Relaxed structures from a DFT study of AlCl2F adsorbed on Al/Ir-terminated IrAl(110)

They can include metastable forms and reference structures, such as a clean host or a free molecule. Learned potentials proposed many of the starting structures, and made any amorphous part.

A slab (Al33Cl2FIr32), relaxed in rev-vdW-DF2 with the first 32 atoms held:
68
Lattice="10.4141 0 0 -3.4714 9.8185 0 0 0 22.5" pbc="T T F"
Ir 0.868 1.227 6
Al 3.471 1.227 6
Ir 6.075 1.227 6
Al 8.678 1.227 6
Al 0 3.682 6
Ir 2.603 3.682 6
Al 5.207 3.682 6
Ir 7.81 3.682 6
Ir -0.868 6.136 6
Al 1.736 6.136 6
Ir 4.339 6.136 6
Al 6.943 6.136 6
Al -1.736 8.591 6
Ir 0.868 8.591 6
Al 3.471 8.591 6
Ir 6.075 8.591 6
Al 0 0 8.126
Ir 2.603 0 8.126
Al 5.207 0 8.126
Ir 7.81 0 8.126
Ir -0.868 2.455 8.126
Al 1.736 2.455 8.126
Ir 4.339 2.455 8.126
Al 6.943 2.455 8.126
Al -1.736 4.909 8.126
Ir 0.868 4.909 8.126
Al 3.471 4.909 8.126
Ir 6.075 4.909 8.126
Ir -2.603 7.364 8.126
Al 0 7.364 8.126
Ir 2.603 7.364 8.126
Al 5.207 7.364 8.126
Ir 0.877 1.225 10.188
Ir 6.075 1.223 10.201
Ir 2.605 3.679 10.195
Ir 7.796 3.69 10.207
Ir 4.353 6.12 10.193
Ir -0.892 6.153 10.221
Ir 0.867 8.595 10.196
Ir 6.095 8.575 10.213
Al 3.477 1.231 10.26
Al 8.675 1.228 10.252
Al -0.009 3.692 10.28
Al 5.2 3.665 10.269
Al 1.737 6.139 10.256
Al 6.955 6.132 10.306
Al -1.727 8.595 10.293
Al 3.473 8.587 10.274
Ir 2.635 0.035 12.274
Ir 7.841 0.001 12.266
Ir 4.336 2.441 12.275
Ir 9.542 2.429 12.254
Ir 0.896 4.927 12.267
Ir 6.081 4.919 12.344
Ir 2.593 7.348 12.267
Ir -2.552 7.333 12.358
Al 0.025 0.015 12.452
Al 1.731 2.476 12.513
Al 6.946 2.468 12.51
Al 5.155 7.347 12.453
Al 0.023 7.371 12.504
Al 1.77 9.811 12.525
Al 3.502 4.911 12.551
Al -1.654 4.829 12.772
F 8.456 4.816 14.641
Al 6.717 5.348 14.669
Cl 7.296 7.561 14.843
Cl 5.786 4.747 16.461

A slab (Al33Cl2FIr32), relaxed in rev-vdW-DF2 with the first 32 atoms held:
68
Lattice="10.4141 0 0 -3.4714 9.8185 0 0 0 22.5" pbc="T T F"
Ir 0.868 1.227 6
Al 3.471 1.227 6
Ir 6.075 1.227 6
Al 8.678 1.227 6
Al 0 3.682 6
Ir 2.603 3.682 6
Al 5.207 3.682 6
Ir 7.81 3.682 6
Ir -0.868 6.136 6
Al 1.736 6.136 6
Ir 4.339 6.136 6
Al 6.943 6.136 6
Al -1.736 8.591 6
Ir 0.868 8.591 6
Al 3.471 8.591 6
Ir 6.075 8.591 6
Al 0 0 8.126
Ir 2.603 0 8.126
Al 5.207 0 8.126
Ir 7.81 0 8.126
Ir -0.868 2.455 8.126
Al 1.736 2.455 8.126
Ir 4.339 2.455 8.126
Al 6.943 2.455 8.126
Al -1.736 4.909 8.126
Ir 0.868 4.909 8.126
Al 3.471 4.909 8.126
Ir 6.075 4.909 8.126
Ir -2.603 7.364 8.126
Al 0 7.364 8.126
Ir 2.603 7.364 8.126
Al 5.207 7.364 8.126
Ir 0.84 1.243 10.221
Ir 6.076 1.216 10.193
Ir 2.607 3.678 10.196
Ir 7.807 3.679 10.21
Ir 4.367 6.11 10.201
Ir -0.881 6.16 10.209
Al 1.76 6.151 10.249
Ir 0.865 8.595 10.191
Ir 6.106 8.573 10.226
Al 3.466 1.226 10.264
Al 8.675 1.221 10.293
Al 0.007 3.69 10.27
Al 5.193 3.658 10.268
Al 6.948 6.143 10.29
Al -1.731 8.606 10.307
Al 3.478 8.577 10.268
Ir 0.925 4.957 12.239
Ir 2.635 0.03 12.286
Ir -0.795 2.444 12.325
Ir 4.325 2.423 12.279
Ir 6.093 4.891 12.332
Ir 2.611 7.36 12.278
Ir 4.328 9.789 12.28
Al 6.911 2.415 12.422
Al -1.681 4.898 12.362
Ir 7.805 7.355 12.384
Al 0.012 0.003 12.499
Al 1.772 2.48 12.528
Al 5.164 7.324 12.503
Al 0.043 7.408 12.492
Al 3.515 4.914 12.558
Al 1.743 9.794 12.574
Cl 8.912 3.577 14.624
Al 6.825 4.95 14.628
Cl 7.835 6.982 14.924
F 6.182 4.497 16.09

A slab (Al33Cl2FIr32), relaxed in rev-vdW-DF2 with the first 32 atoms held:
68
Lattice="10.4141 0 0 -3.4714 9.8185 0 0 0 22.5" pbc="T T F"
Ir 0.868 1.227 6
Al 3.471 1.227 6
Ir 6.075 1.227 6
Al 8.678 1.227 6
Al 0 3.682 6
Ir 2.603 3.682 6
Al 5.207 3.682 6
Ir 7.81 3.682 6
Ir -0.868 6.136 6
Al 1.736 6.136 6
Ir 4.339 6.136 6
Al 6.943 6.136 6
Al -1.736 8.591 6
Ir 0.868 8.591 6
Al 3.471 8.591 6
Ir 6.075 8.591 6
Al 0 0 8.126
Ir 2.603 0 8.126
Al 5.207 0 8.126
Ir 7.81 0 8.126
Ir -0.868 2.455 8.126
Al 1.736 2.455 8.126
Ir 4.339 2.455 8.126
Al 6.943 2.455 8.126
Al -1.736 4.909 8.126
Ir 0.868 4.909 8.126
Al 3.471 4.909 8.126
Ir 6.075 4.909 8.126
Ir -2.603 7.364 8.126
Al 0 7.364 8.126
Ir 2.603 7.364 8.126
Al 5.207 7.364 8.126
Ir 0.866 1.228 10.196
Ir 6.06 1.238 10.206
Ir 2.623 3.668 10.193
Ir 7.811 3.683 10.206
Ir -0.87 6.138 10.196
Ir 4.338 6.137 10.195
Ir 0.867 8.59 10.207
Ir 6.072 8.594 10.191
Al 3.471 1.21 10.275
Al 8.666 1.237 10.273
Al 0.007 3.685 10.262
Al 5.223 3.686 10.28
Al 1.736 6.128 10.263
Al 6.947 6.143 10.264
Al -1.74 8.586 10.266
Al 3.46 8.6 10.27
Ir 7.785 0.018 12.257
Ir -0.86 2.472 12.269
Ir 4.342 2.454 12.321
Ir 0.871 4.906 12.265
Ir 6.089 4.937 12.262
Ir 2.591 7.355 12.265
Ir 7.8 7.37 12.275
Ir -0.886 9.798 12.264
Al 10.395 0.004 12.5
Al 1.758 2.47 12.516
Al -1.726 4.923 12.522
Al 3.464 4.888 12.52
Al -0.012 7.346 12.512
Al 5.198 7.38 12.5
Al 1.728 9.809 12.738
Al 6.982 2.473 12.769
F 6.686 2.553 14.643
Al 4.887 2.285 14.708
Cl 5.007 0.074 15.202
Cl 4.021 3.381 16.291

A slab (Al33Cl2FIr32), relaxed in rev-vdW-DF2 with the first 32 atoms held:
68
Lattice="10.4141 0 0 -3.4714 9.8185 0 0 0 22.5" pbc="T T F"
Ir 0.868 1.227 6
Al 3.471 1.227 6
Ir 6.075 1.227 6
Al 8.678 1.227 6
Al 0 3.682 6
Ir 2.603 3.682 6
Al 5.207 3.682 6
Ir 7.81 3.682 6
Ir -0.868 6.136 6
Al 1.736 6.136 6
Ir 4.339 6.136 6
Al 6.943 6.136 6
Al -1.736 8.591 6
Ir 0.868 8.591 6
Al 3.471 8.591 6
Ir 6.075 8.591 6
Al 0 0 8.126
Ir 2.603 0 8.126
Al 5.207 0 8.126
Ir 7.81 0 8.126
Ir -0.868 2.455 8.126
Al 1.736 2.455 8.126
Ir 4.339 2.455 8.126
Al 6.943 2.455 8.126
Al -1.736 4.909 8.126
Ir 0.868 4.909 8.126
Al 3.471 4.909 8.126
Ir 6.075 4.909 8.126
Ir -2.603 7.364 8.126
Al 0 7.364 8.126
Ir 2.603 7.364 8.126
Al 5.207 7.364 8.126
Ir 0.846 1.243 10.222
Ir 6.092 1.208 10.194
Ir 2.603 3.686 10.196
Ir 7.832 3.666 10.215
Ir -0.858 6.133 10.188
Ir 4.339 6.132 10.2
Ir 0.871 8.587 10.195
Ir 6.06 8.599 10.21
Al 3.475 1.23 10.255
Al 8.692 1.224 10.303
Al 0.01 3.684 10.296
Al 5.208 3.677 10.272
Al 1.741 6.139 10.262
Al 6.939 6.135 10.251
Al -1.743 8.601 10.276
Al 3.464 8.574 10.272
Ir 7.81 7.334 12.25
Ir 2.637 0.017 12.262
Ir 7.829 0.006 12.347
Ir 4.332 2.438 12.268
Ir 0.901 4.942 12.276
Ir 6.106 4.905 12.266
Ir 2.601 7.346 12.278
Ir -0.804 2.409 12.36
Al 6.893 2.436 12.449
Al -1.709 4.919 12.449
Al 1.764 2.464 12.512
Al 3.507 4.897 12.531
Al 0 7.383 12.51
Al 5.208 7.367 12.506
Al 5.245 0.002 12.551
Al -3.408 9.743 12.736
Al 8.283 0.467 14.704
Cl 8.949 2.683 14.806
Cl 6.881 9.478 15.177
F 7.284 0.211 16.01

A slab (Al33Cl2FIr32), relaxed in rev-vdW-DF2 with the first 32 atoms held:
68
Lattice="10.4141 0 0 -3.4714 9.8185 0 0 0 22.5" pbc="T T F"
Ir 0.868 1.227 6
Al 3.471 1.227 6
Ir 6.075 1.227 6
Al 8.678 1.227 6
Al 0 3.682 6
Ir 2.603 3.682 6
Al 5.207 3.682 6
Ir 7.81 3.682 6
Ir -0.868 6.136 6
Al 1.736 6.136 6
Ir 4.339 6.136 6
Al 6.943 6.136 6
Al -1.736 8.591 6
Ir 0.868 8.591 6
Al 3.471 8.591 6
Ir 6.075 8.591 6
Al 0 0 8.126
Ir 2.603 0 8.126
Al 5.207 0 8.126
Ir 7.81 0 8.126
Ir -0.868 2.455 8.126
Al 1.736 2.455 8.126
Ir 4.339 2.455 8.126
Al 6.943 2.455 8.126
Al -1.736 4.909 8.126
Ir 0.868 4.909 8.126
Al 3.471 4.909 8.126
Ir 6.075 4.909 8.126
Ir -2.603 7.364 8.126
Al 0 7.364 8.126
Ir 2.603 7.364 8.126
Al 5.207 7.364 8.126
Ir 0.867 1.226 10.193
Ir 6.078 1.222 10.199
Ir 2.585 3.691 10.187
Ir 7.809 3.681 10.198
Ir -0.864 6.13 10.186
Ir 4.325 6.15 10.219
Ir 0.889 8.584 10.225
Ir 6.066 8.595 10.195
Al 3.462 1.239 10.273
Al 8.679 1.227 10.269
Al -0.012 3.65 10.26
Al 5.204 3.678 10.27
Al 6.948 6.141 10.261
Al 1.741 6.151 10.27
Al -1.733 8.597 10.279
Al 3.472 8.595 10.313
Ir 7.828 0.036 12.292
Ir 2.589 0.052 12.286
Ir -0.861 2.439 12.277
Ir 4.318 2.455 12.269
Ir 0.825 4.908 12.272
Ir 6.074 4.936 12.264
Ir 7.794 7.373 12.269
Al 3.469 4.863 12.42
Ir 2.526 7.365 12.361
Al 0.024 0.024 12.539
Al 5.21 0.024 12.516
Al 6.933 2.484 12.518
Al -1.741 4.925 12.524
Al -0.071 7.371 12.499
Al 5.214 7.4 12.461
Al 1.759 2.502 12.922
Al 1.181 4.785 14.659
F 1.811 3.082 14.779
Cl 2.884 6.387 14.831
Cl -0.096 5.127 16.305
